Relaxed structures: P63/mmc Ti(0001) on R-3m Cs2O(0001)

13 cells of Ti(0001) on 7 of Cs2O(0001), with [2-750] along [41-50]; the film is strained by +4.0% and +4.0% in the plane and −2.8% along its normal. The learned potential PET-MAD placed the film on the substrate, for up to three pairs of terminations. DFT then relaxed up to 6 Å on each side of the interface, with the rest of the substrate held and the rest of the film rigid, and the same atoms of each slab alone.

The interface (Cs42O21Ti65), relaxed in r2SCAN+rVV10:
128
Lattice="-2.0773 10.7941 0 -8.3093 -7.1961 0 0 0 43.2" pbc="T T F"
Cs -6.226 -3.596 7.616
Cs -8.304 0.002 7.616
Cs -4.149 0.002 7.616
Cs -10.381 3.6 7.616
Cs -6.226 3.6 7.616
Cs -2.072 3.6 7.616
Cs -4.149 7.198 7.616
O -8.311 -4.782 9.166
O -6.233 -1.184 9.166
O -2.079 -1.184 9.166
O -8.311 2.414 9.166
O -4.156 2.414 9.166
O -6.233 6.012 9.166
O -2.079 6.012 9.166
Cs -8.302 -2.397 10.633
Cs -4.147 -2.397 10.633
Cs -6.225 1.201 10.633
Cs -2.07 1.201 10.633
Cs -8.302 4.799 10.633
Cs -4.147 4.799 10.633
Cs -2.07 8.397 10.633
Cs -8.309 -4.797 13.948
Cs -6.232 -1.199 13.948
Cs -2.077 -1.199 13.948
Cs -8.309 2.399 13.948
Cs -4.155 2.399 13.948
Cs -6.232 5.997 13.948
Cs -2.077 5.997 13.948
O -8.309 -2.399 15.465
O -4.155 -2.399 15.465
O -6.232 1.199 15.465
O -2.077 1.199 15.465
O -8.309 4.797 15.465
O -4.155 4.797 15.465
O -2.077 8.395 15.465
Cs -6.232 -3.598 16.982
Cs -8.309 0 16.982
Cs -4.155 0 16.982
Cs 0 0 16.982
Cs -6.232 3.598 16.982
Cs -2.077 3.598 16.982
Cs -4.155 7.196 16.982
Cs -8.315 -2.395 20.148
Cs -4.162 -2.396 20.146
Cs -6.236 1.203 20.142
Cs -8.321 4.805 20.148
Cs -4.155 4.804 20.143
Cs -2.083 1.207 20.155
Cs -2.079 8.406 20.154
O -6.237 -3.589 21.543
O -8.313 0.008 21.539
O -4.165 0.006 21.543
O -6.238 3.607 21.528
O -2.084 3.605 21.547
O -4.158 7.201 21.538
O -0.007 0.013 21.555
Cs -8.316 -4.774 23.178
Cs -6.245 -1.181 23.169
Cs -2.099 -1.185 23.164
Cs -8.314 2.414 23.167
Cs -4.174 2.422 23.168
Cs -6.248 6.011 23.16
Cs -2.089 6.008 23.168
Ti -6.851 -5.087 27.133
Ti -5.095 -2.594 27.131
Ti -8.127 -2.314 27.128
Ti -3.33 -0.092 27.136
Ti -6.362 0.179 27.131
Ti -9.403 0.462 27.142
Ti -1.575 2.402 27.137
Ti -4.602 2.67 27.139
Ti -7.646 2.938 27.134
Ti -2.859 5.169 27.129
Ti -5.896 5.436 27.134
Ti -4.138 7.939 27.138
Ti -2.373 10.417 27.135
Ti -5.25 -4.338 29.238
Ti -8.276 -4.063 29.238
Ti -3.499 -1.847 29.238
Ti -6.53 -1.57 29.234
Ti -1.729 0.644 29.238
Ti -4.769 0.918 29.238
Ti -7.797 1.19 29.24
Ti -3.006 3.418 29.239
Ti -6.048 3.686 29.235
Ti -9.081 3.958 29.237
Ti -1.256 5.892 29.234
Ti -4.289 6.178 29.236
Ti -2.534 8.67 29.242
Ti -6.846 -5.089 31.51
Ti -5.088 -2.598 31.51
Ti -8.124 -2.321 31.51
Ti -3.33 -0.107 31.51
Ti -6.367 0.17 31.51
Ti -9.403 0.446 31.51
Ti -1.573 2.384 31.51
Ti -4.609 2.661 31.51
Ti -7.645 2.937 31.51
Ti -2.851 5.151 31.51
Ti -5.887 5.428 31.51
Ti -4.129 7.919 31.51
Ti -2.372 10.41 31.51
Ti -5.248 -4.353 33.803
Ti -8.284 -4.076 33.803
Ti -3.49 -1.862 33.803
Ti -6.527 -1.585 33.803
Ti -1.733 0.629 33.803
Ti -4.769 0.906 33.803
Ti -7.805 1.183 33.803
Ti -3.011 3.397 33.803
Ti -6.047 3.674 33.803
Ti -9.083 3.951 33.803
Ti -1.253 5.888 33.803
Ti -4.289 6.165 33.803
Ti -2.532 8.656 33.803
Ti -6.86 -5.087 35.912
Ti -5.102 -2.596 35.912
Ti -8.138 -2.319 35.912
Ti -3.344 -0.105 35.912
Ti -6.38 0.172 35.912
Ti -9.416 0.449 35.912
Ti -1.587 2.386 35.912
Ti -4.623 2.663 35.912
Ti -7.659 2.939 35.912
Ti -2.865 5.154 35.912
Ti -5.901 5.43 35.912
Ti -4.143 7.921 35.912
Ti -2.385 10.412 35.912

The strained slab of P63/mmc Ti(0001) alone (Ti65), relaxed in r2SCAN+rVV10:
65
Lattice="-2.0773 10.7941 0 -8.3093 -7.1961 0 0 0 22.4" pbc="T T F"
Ti -6.834 -5.074 6.825
Ti -5.076 -2.583 6.825
Ti -8.112 -2.306 6.825
Ti -3.318 -0.092 6.825
Ti -6.355 0.185 6.825
Ti -9.391 0.462 6.825
Ti -1.561 2.399 6.825
Ti -4.597 2.676 6.825
Ti -7.633 2.953 6.825
Ti -2.839 5.167 6.825
Ti -5.875 5.444 6.825
Ti -4.117 7.935 6.825
Ti -2.36 10.426 6.825
Ti -5.235 -4.336 8.915
Ti -8.271 -4.06 8.915
Ti -3.477 -1.845 8.915
Ti -6.513 -1.569 8.915
Ti -1.72 0.646 8.915
Ti -4.756 0.922 8.915
Ti -7.792 1.199 8.915
Ti -2.998 3.413 8.915
Ti -6.034 3.69 8.915
Ti -9.07 3.967 8.915
Ti -1.24 5.904 8.915
Ti -4.276 6.181 8.915
Ti -2.519 8.672 8.915
Ti -6.834 -5.082 11.197
Ti -5.076 -2.591 11.197
Ti -8.112 -2.315 11.197
Ti -3.318 -0.101 11.197
Ti -6.354 0.176 11.197
Ti -9.39 0.453 11.197
Ti -1.561 2.39 11.197
Ti -4.597 2.667 11.197
Ti -7.633 2.944 11.197
Ti -2.839 5.158 11.197
Ti -5.875 5.435 11.197
Ti -4.117 7.926 11.197
Ti -2.36 10.417 11.197
Ti -5.236 -4.346 13.49
Ti -8.272 -4.069 13.49
Ti -3.478 -1.855 13.49
Ti -6.514 -1.578 13.49
Ti -1.72 0.636 13.49
Ti -4.757 0.913 13.49
Ti -7.793 1.19 13.49
Ti -2.999 3.404 13.49
Ti -6.035 3.68 13.49
Ti -9.071 3.957 13.49
Ti -1.241 5.895 13.49
Ti -4.277 6.171 13.49
Ti -2.52 8.662 13.49
Ti -6.848 -5.08 15.599
Ti -5.09 -2.589 15.599
Ti -8.126 -2.312 15.599
Ti -3.332 -0.098 15.599
Ti -6.368 0.178 15.599
Ti -9.404 0.455 15.599
Ti -1.574 2.393 15.599
Ti -4.611 2.669 15.599
Ti -7.647 2.946 15.599
Ti -2.853 5.16 15.599
Ti -5.889 5.437 15.599
Ti -4.131 7.928 15.599
Ti -2.373 10.419 15.599
